Relaxed structures from a DFT study of interstitial W at the 1/2⟨111⟩ edge dislocation in W (Im-3m)

They can include metastable forms and reference structures, such as a clean host or a free molecule. Learned potentials proposed many of the starting structures, and made any amorphous part.

The defect in the dipole's cell (W610), relaxed in PBEsol with the first 430 atoms held:
610
Lattice="39.8148 0 0 0.4843 31.2347 -2.5757 0 0 7.7272" pbc="T T T"
W 19.298 15.622 -1.289
W 0.711 15.689 -1.291
W 3.355 15.82 -1.294
W 16.659 15.759 -1.286
W 6.01 15.929 -1.294
W 14.012 15.882 -1.284
W 8.679 15.984 -1.291
W 11.351 15.967 -1.287
W 0.592 20.234 -1.29
W 3.272 20.339 -1.292
W 16.762 20.297 -1.286
W 5.967 20.417 -1.292
W 11.377 20.444 -1.288
W 14.076 20.389 -1.286
W 8.672 20.455 -1.29
W 0.388 24.712 -1.285
W 3.152 24.807 -1.289
W 16.925 24.777 -1.291
W 5.909 24.88 -1.291
W 8.663 24.918 -1.29
W 11.415 24.911 -1.289
W 14.168 24.861 -1.289
W 40.011 29.091 -1.287
W 3.028 29.21 -1.289
W 17.08 29.177 -1.29
W 5.849 29.31 -1.29
W 14.257 29.289 -1.29
W 8.653 29.368 -1.291
W 11.45 29.361 -1.29
W 5.374 9.097 -0.057
W 7.901 9.272 -0.063
W 0.574 0.068 -0.001
W 17.627 0.074 -0.002
W 3.426 0.197 -0.001
W 14.772 0.211 -0.003
W 6.273 0.311 -0.003
W 11.928 0.324 0
W 9.102 0.365 -0.002
W 26.237 4.12 -0.001
W 29.012 4.095 0
W 31.789 4.123 0.001
W 23.455 4.192 0
W 34.573 4.195 0
W 20.657 4.295 0.002
W 37.372 4.295 -0.003
W 0.37 4.408 -0.006
W 17.84 4.415 0.005
W 3.21 4.536 -0.01
W 14.991 4.553 0.006
W 6.105 4.687 -0.01
W 12.079 4.715 -0.001
W 9.093 4.819 0
W 23.569 8.638 -0.002
W 26.292 8.576 -0.002
W 29.019 8.553 -0.001
W 31.748 8.574 0.001
W 34.474 8.634 0.002
W 20.855 8.729 0.001
W 37.193 8.722 -0.002
W 18.154 8.838 0.008
W 39.901 8.827 -0.008
W 2.76 8.949 -0.023
W 15.489 8.968 0.026
W 10.375 9.293 0.041
W 29.024 13.022 -0.001
W 31.713 13.048 0.002
W 23.664 13.137 -0.005
W 26.338 13.055 -0.004
W 34.39 13.124 0.003
W 37.052 13.234 0.002
W 21.007 13.252 -0.003
W 18.364 13.384 -0.001
W 39.701 13.363 0
W 2.523 13.502 -0.004
W 15.731 13.528 0.002
W 5.157 13.643 -0.005
W 7.801 13.742 -0.004
W 13.098 13.666 0.002
W 10.452 13.753 0
W 18.472 17.949 0.001
W 39.592 17.923 -0.003
W 2.43 18.047 -0.005
W 5.097 18.148 -0.005
W 15.82 18.071 0.002
W 7.779 18.21 -0.003
W 10.468 18.217 0
W 13.151 18.166 0.002
W 2.308 22.552 -0.002
W 5.031 22.632 -0.004
W 15.933 22.578 -0.001
W 7.758 22.681 -0.003
W 10.486 22.687 -0.001
W 13.212 22.651 0
W 2.158 26.983 0
W 16.072 27.02 -0.002
W 4.952 27.076 -0.002
W 7.733 27.134 -0.003
W 10.508 27.145 -0.002
W 13.285 27.104 -0.001
W 38.972 31.217 -0.001
W 12.895 9.13 0.063
W 7.845 6.914 1.249
W 22.458 2.027 1.288
W 36.509 2.071 1.286
W 19.623 2.152 1.289
W 39.346 2.193 1.285
W 2.385 2.325 1.284
W 16.77 2.29 1.288
W 13.895 2.44 1.286
W 5.261 2.468 1.286
W 8.141 2.579 1.282
W 11.014 2.568 1.288
W 28.098 6.325 1.287
W 30.85 6.332 1.288
W 22.591 6.436 1.289
W 25.346 6.362 1.287
W 33.605 6.383 1.288
W 19.829 6.534 1.292
W 36.365 6.465 1.286
W 17.058 6.646 1.3
W 39.13 6.564 1.281
W 2.091 6.674 1.271
W 4.908 6.789 1.259
W 14.248 6.765 1.31
W 11.331 6.902 1.325
W 25.418 10.831 1.284
W 28.12 10.79 1.286
W 30.826 10.796 1.288
W 33.528 10.847 1.29
W 22.728 10.913 1.284
W 36.219 10.936 1.29
W 20.054 11.022 1.287
W 38.894 11.047 1.287
W 17.401 11.149 1.293
W 1.731 11.175 1.279
W 4.355 11.326 1.27
W 14.775 11.3 1.302
W 6.958 11.479 1.267
W 9.565 11.543 1.288
W 12.173 11.461 1.306
W 36.124 15.464 1.291
W 20.178 15.576 1.285
W 38.766 15.598 1.287
W 1.592 15.734 1.284
W 17.539 15.714 1.289
W 14.896 15.844 1.292
W 4.239 15.86 1.281
W 12.24 15.945 1.29
W 6.899 15.955 1.283
W 9.57 15.986 1.287
W 1.483 20.271 1.284
W 17.653 20.261 1.288
W 4.169 20.369 1.283
W 6.868 20.435 1.285
W 12.278 20.431 1.289
W 14.973 20.361 1.29
W 9.574 20.457 1.287
W 1.309 24.746 1.289
W 17.845 24.745 1.283
W 4.072 24.835 1.286
W 15.086 24.836 1.286
W 6.828 24.898 1.285
W 9.58 24.921 1.286
W 12.332 24.899 1.287
W 1.141 29.131 1.288
W 18.025 29.135 1.285
W 3.97 29.246 1.286
W 6.786 29.336 1.285
W 12.383 29.343 1.285
W 15.196 29.255 1.286
W 9.586 29.374 1.285
W 3.644 8.994 2.544
W 6.228 9.16 2.504
W 8.746 9.3 2.54
W 18.579 0.028 2.575
W 1.525 0.112 2.575
W 4.377 0.238 2.574
W 15.724 0.166 2.573
W 7.218 0.338 2.571
W 12.874 0.291 2.574
W 10.042 0.362 2.574
W 27.163 4.106 2.575
W 29.937 4.099 2.576
W 32.716 4.143 2.576
W 24.384 4.164 2.575
W 35.505 4.226 2.575
W 21.591 4.258 2.577
W 38.308 4.331 2.572
W 1.313 4.449 2.568
W 18.781 4.373 2.579
W 15.946 4.505 2.583
W 4.167 4.583 2.566
W 7.089 4.737 2.574
W 13.058 4.661 2.581
W 10.076 4.81 2.566
W 24.476 8.614 2.573
W 27.2 8.563 2.574
W 29.928 8.555 2.576
W 32.656 8.59 2.577
W 21.758 8.696 2.575
W 35.381 8.661 2.577
W 19.052 8.8 2.581
W 38.098 8.755 2.572
W 0.982 8.865 2.564
W 16.375 8.921 2.593
W 13.754 9.07 2.625
W 11.222 9.255 2.642
W 27.232 13.038 2.573
W 29.921 13.024 2.576
W 24.554 13.105 2.571
W 32.607 13.068 2.578
W 21.891 13.211 2.572
W 35.28 13.158 2.579
W 19.244 13.339 2.574
W 37.936 13.276 2.577
W 0.766 13.408 2.574
W 16.608 13.479 2.577
W 3.401 13.55 2.571
W 13.976 13.623 2.578
W 6.037 13.683 2.571
W 11.336 13.732 2.577
W 8.685 13.758 2.573
W 19.353 17.905 2.576
W 0.66 17.966 2.572
W 16.705 18.033 2.577
W 3.317 18.084 2.57
W 14.043 18.138 2.578
W 5.99 18.174 2.571
W 8.675 18.219 2.573
W 11.364 18.205 2.576
W 0.498 22.487 2.577
W 16.838 22.548 2.574
W 3.215 22.581 2.572
W 14.12 22.63 2.576
W 5.939 22.653 2.572
W 8.667 22.688 2.573
W 11.395 22.68 2.575
W 40.102 26.911 2.577
W 3.09 27.016 2.574
W 17.005 26.986 2.572
W 5.88 27.1 2.573
W 8.658 27.144 2.573
W 11.433 27.137 2.574
W 14.212 27.08 2.574
W 20.015 31.216 2.575
W 3.022 6.712 3.841
W 5.87 6.835 3.829
W 5.223 11.382 3.842
W 7.826 11.514 3.846
W 20.57 2.109 3.864
W 37.454 2.111 3.861
W 0.48 2.236 3.86
W 17.724 2.243 3.864
W 3.342 2.372 3.86
W 14.856 2.39 3.862
W 6.223 2.512 3.862
W 11.973 2.532 3.86
W 9.099 2.584 3.859
W 26.263 6.345 3.862
W 29.015 6.322 3.863
W 31.768 6.345 3.864
W 23.51 6.408 3.863
W 34.524 6.407 3.863
W 20.75 6.499 3.866
W 37.286 6.497 3.86
W 0.238 6.599 3.854
W 17.984 6.607 3.872
W 15.193 6.724 3.884
W 8.96 6.919 3.85
W 12.319 6.864 3.899
W 26.318 10.813 3.861
W 29.022 10.786 3.862
W 31.728 10.808 3.864
W 23.624 10.882 3.859
W 34.427 10.874 3.866
W 20.943 10.983 3.861
W 37.113 10.971 3.865
W 18.283 11.105 3.866
W 39.78 11.088 3.86
W 2.609 11.222 3.852
W 15.648 11.246 3.874
W 13.041 11.413 3.883
W 10.437 11.53 3.874
W 21.058 15.53 3.86
W 37.005 15.508 3.865
W 39.646 15.643 3.862
W 18.419 15.668 3.863
W 2.473 15.778 3.858
W 15.778 15.802 3.867
W 5.124 15.897 3.857
W 13.127 15.916 3.867
W 7.788 15.974 3.86
W 10.46 15.981 3.864
W 18.542 20.222 3.863
W 39.518 20.195 3.863
W 2.377 20.306 3.859
W 15.868 20.331 3.865
W 5.068 20.395 3.859
W 7.77 20.447 3.861
W 13.178 20.412 3.865
W 10.476 20.453 3.863
W 2.231 24.778 3.863
W 16.005 24.808 3.861
W 4.99 24.859 3.861
W 7.746 24.911 3.861
W 10.498 24.919 3.862
W 13.25 24.882 3.862
W 39.063 29.049 3.864
W 18.971 29.092 3.86
W 2.086 29.171 3.863
W 16.137 29.217 3.861
W 4.91 29.28 3.861
W 13.319 29.319 3.861
W 7.72 29.356 3.861
W 10.518 29.371 3.861
W 16.676 0.12 5.149
W 5.325 0.277 5.149
W 13.822 0.253 5.149
W 8.161 0.356 5.148
W 36.438 4.259 5.149
W 39.246 4.369 5.146
W 2.259 4.491 5.142
W 5.133 4.634 5.141
W 11.078 4.768 5.137
W 25.384 8.593 5.149
W 39.001 8.79 5.146
W 1.873 8.905 5.135
W 4.513 9.043 5.108
W 7.064 9.223 5.073
W 28.128 13.027 5.149
W 25.445 13.078 5.147
W 22.777 13.173 5.147
W 20.125 13.295 5.148
W 1.645 13.455 5.149
W 4.278 13.598 5.146
W 6.918 13.717 5.147
W 38.711 17.879 5.149
W 1.544 18.008 5.147
W 4.206 18.118 5.146
W 6.884 18.195 5.147
W 17.742 22.515 5.148
W 4.122 22.608 5.147
W 6.848 22.669 5.148
W 17.939 26.949 5.147
W 6.806 27.119 5.148
W 9.583 27.148 5.149
W 15.141 27.052 5.149
W 39.438 0.025 5.15
W 2.475 0.155 5.151
W 10.984 0.347 5.151
W 25.311 4.14 5.151
W 28.088 4.098 5.151
W 30.863 4.108 5.152
W 22.524 4.224 5.152
W 33.644 4.167 5.151
W 19.72 4.334 5.154
W 16.896 4.459 5.158
W 14.028 4.606 5.156
W 8.095 4.783 5.159
W 28.11 8.556 5.15
W 30.838 8.562 5.152
W 33.565 8.611 5.153
W 22.663 8.666 5.15
W 36.287 8.69 5.151
W 19.952 8.763 5.154
W 17.263 8.878 5.163
W 14.616 9.017 5.187
W 12.057 9.2 5.225
W 9.556 9.3 5.156
W 30.817 13.033 5.152
W 33.499 13.094 5.154
W 36.167 13.195 5.154
W 38.819 13.319 5.152
W 17.486 13.431 5.151
W 14.854 13.577 5.154
W 12.218 13.703 5.154
W 9.568 13.762 5.15
W 17.589 17.992 5.153
W 14.932 18.106 5.154
W 9.572 18.221 5.15
W 12.259 18.189 5.153
W 1.403 22.52 5.151
W 15.027 22.606 5.151
W 9.577 22.69 5.15
W 12.304 22.668 5.151
W 1.223 26.947 5.152
W 4.022 27.047 5.15
W 12.358 27.123 5.15
W 38.021 31.173 5.15
W 35.567 2.032 6.438
W 21.515 2.067 6.44
W 18.675 2.197 6.44
W 38.399 2.151 6.436
W 1.431 2.28 6.436
W 15.814 2.339 6.439
W 4.301 2.42 6.437
W 12.933 2.49 6.436
W 7.182 2.55 6.436
W 10.057 2.582 6.439
W 27.181 6.332 6.438
W 29.933 6.325 6.439
W 24.428 6.383 6.439
W 32.686 6.362 6.44
W 35.444 6.435 6.438
W 21.671 6.467 6.441
W 38.208 6.53 6.435
W 1.163 6.636 6.426
W 18.907 6.569 6.446
W 3.961 6.749 6.413
W 6.849 6.882 6.393
W 27.219 10.799 6.437
W 29.924 10.788 6.439
W 32.629 10.825 6.441
W 21.835 10.947 6.436
W 24.52 10.855 6.435
W 35.324 10.903 6.442
W 38.005 11.008 6.439
W 0.849 11.131 6.433
W 19.167 11.063 6.44
W 16.523 11.196 6.447
W 3.483 11.273 6.424
W 6.089 11.435 6.417
W 8.694 11.537 6.429
W 21.938 15.485 6.435
W 37.886 15.553 6.44
W 16.128 6.685 6.456
W 13.293 6.811 6.466
W 10.273 6.922 6.451
W 13.906 11.357 6.457
W 11.304 11.501 6.455
W 27.282 19.739 -1.288
W 29.9 19.716 -1.286
W 32.514 19.807 -1.287
W 24.671 19.869 -1.288
W 22.054 20.03 -1.286
W 35.13 19.956 -1.286
W 37.758 20.101 -1.288
W 19.419 20.172 -1.286
W 25.169 24.417 -1.278
W 34.72 24.486 -1.264
W 22.399 24.554 -1.291
W 37.472 24.603 -1.28
W 19.663 24.674 -1.292
W 28.54 28.656 -1.285
W 31.443 28.707 -1.29
W 25.644 28.762 -1.28
W 34.321 28.838 -1.291
W 22.76 28.919 -1.286
W 37.179 28.974 -1.286
W 19.91 29.055 -1.29
W 28.107 24.3 -1.22
W 31.909 24.354 -1.216
W 26.378 17.539 -0.001
W 29.027 17.491 -0.001
W 31.678 17.527 -0.001
W 34.319 17.639 -0.002
W 23.74 17.66 0
W 21.108 17.804 0
W 36.954 17.78 -0.002
W 26.514 22.034 -0.022
W 29.032 21.987 -0.003
W 31.547 22.015 0.023
W 23.94 22.212 -0.007
W 34.117 22.186 0.008
W 36.752 22.326 0.003
W 21.303 22.355 -0.004
W 39.425 22.445 0.001
W 18.63 22.475 -0.002
W 27.47 26.489 0.029
W 30.561 26.482 -0.032
W 33.525 26.634 0.009
W 24.511 26.659 -0.007
W 21.665 26.795 -0.005
W 36.374 26.762 0.005
W 18.864 26.915 -0.004
W 39.177 26.877 0.003
W 27.607 30.894 0
W 30.438 30.885 0.002
W 24.767 30.997 0.002
W 33.277 30.973 -0.001
W 21.914 31.13 0.002
W 36.126 31.095 -0.003
W 29.922 24.299 1.214
W 26.125 24.372 1.222
W 25.277 1.925 1.288
W 28.079 1.869 1.288
W 30.874 1.886 1.288
W 33.685 1.966 1.286
W 25.47 15.325 1.285
W 28.136 15.263 1.287
W 30.807 15.271 1.287
W 33.472 15.344 1.289
W 22.817 15.436 1.284
W 28.157 19.722 1.284
W 30.776 19.729 1.285
W 25.544 19.827 1.285
W 33.388 19.847 1.287
W 22.929 19.982 1.285
W 36.005 20.003 1.285
W 20.302 20.129 1.287
W 38.641 20.145 1.285
W 32.873 24.394 1.279
W 23.325 24.512 1.266
W 35.647 24.525 1.291
W 20.574 24.635 1.28
W 38.385 24.642 1.291
W 26.594 28.722 1.291
W 29.496 28.652 1.288
W 32.393 28.74 1.281
W 23.716 28.867 1.291
W 35.277 28.888 1.285
W 20.857 29.011 1.285
W 38.126 29.015 1.288
W 31.57 26.52 2.549
W 27.261 17.515 2.573
W 29.914 17.49 2.576
W 24.618 17.615 2.575
W 32.561 17.557 2.575
W 35.199 17.683 2.576
W 21.985 17.755 2.575
W 37.834 17.826 2.574
W 29.885 21.92 2.576
W 27.359 22.013 2.553
W 32.432 22.04 2.575
W 24.789 22.146 2.55
W 35.012 22.22 2.579
W 22.177 22.304 2.566
W 19.521 22.436 2.571
W 37.646 22.364 2.577
W 28.472 26.472 2.553
W 25.462 26.595 2.566
W 34.493 26.679 2.573
W 22.601 26.754 2.564
W 37.312 26.804 2.578
W 19.795 26.878 2.569
W 28.55 30.874 2.577
W 31.38 30.904 2.577
W 25.717 30.953 2.579
W 34.225 31.01 2.572
W 22.868 31.083 2.579
W 37.076 31.137 2.573
W 26.412 19.783 3.85
W 26.213 1.899 3.864
W 29.009 1.867 3.865
W 31.809 1.908 3.864
W 23.399 1.992 3.865
W 34.626 2 3.863
W 26.357 15.298 3.86
W 29.026 15.259 3.862
W 31.697 15.288 3.865
W 23.701 15.396 3.859
W 34.357 15.379 3.866
W 29.029 19.706 3.862
W 31.646 19.768 3.875
W 23.802 19.927 3.86
W 34.258 19.902 3.866
W 21.18 20.08 3.863
W 36.879 20.053 3.863
W 26.607 24.225 3.87
W 29.035 24.2 3.862
W 31.459 24.201 3.855
W 24.109 24.448 3.853
W 33.949 24.42 3.876
W 21.459 24.595 3.855
W 36.59 24.563 3.873
W 18.745 24.71 3.86
W 39.304 24.677 3.866
W 27.568 28.666 3.869
W 30.469 28.656 3.86
W 24.68 28.809 3.869
W 33.356 28.782 3.858
W 36.229 28.93 3.863
W 21.808 28.965 3.863
W 28.141 17.494 5.148
W 25.496 17.573 5.15
W 22.861 17.706 5.15
W 28.176 21.925 5.148
W 23.046 22.248 5.148
W 20.41 22.394 5.15
W 20.728 26.838 5.149
W 32.328 30.933 5.148
W 35.173 31.051 5.148
W 30.794 17.506 5.152
W 33.44 17.597 5.151
W 36.076 17.731 5.151
W 20.228 17.852 5.152
W 30.703 21.998 5.172
W 25.63 22.067 5.153
W 33.27 22.122 5.178
W 35.879 22.275 5.162
W 38.533 22.406 5.156
W 26.455 26.54 5.18
W 29.544 26.469 5.177
W 32.571 26.572 5.162
W 23.544 26.707 5.154
W 35.437 26.725 5.164
W 38.246 26.841 5.157
W 26.666 30.918 5.151
W 29.496 30.871 5.151
W 23.819 31.038 5.155
W 20.963 31.176 5.152
W 27.146 1.881 6.44
W 29.942 1.874 6.439
W 32.746 1.935 6.439
W 24.339 1.957 6.44
W 27.246 15.278 6.438
W 29.916 15.26 6.438
W 32.585 15.313 6.44
W 24.584 15.358 6.436
W 35.242 15.418 6.441
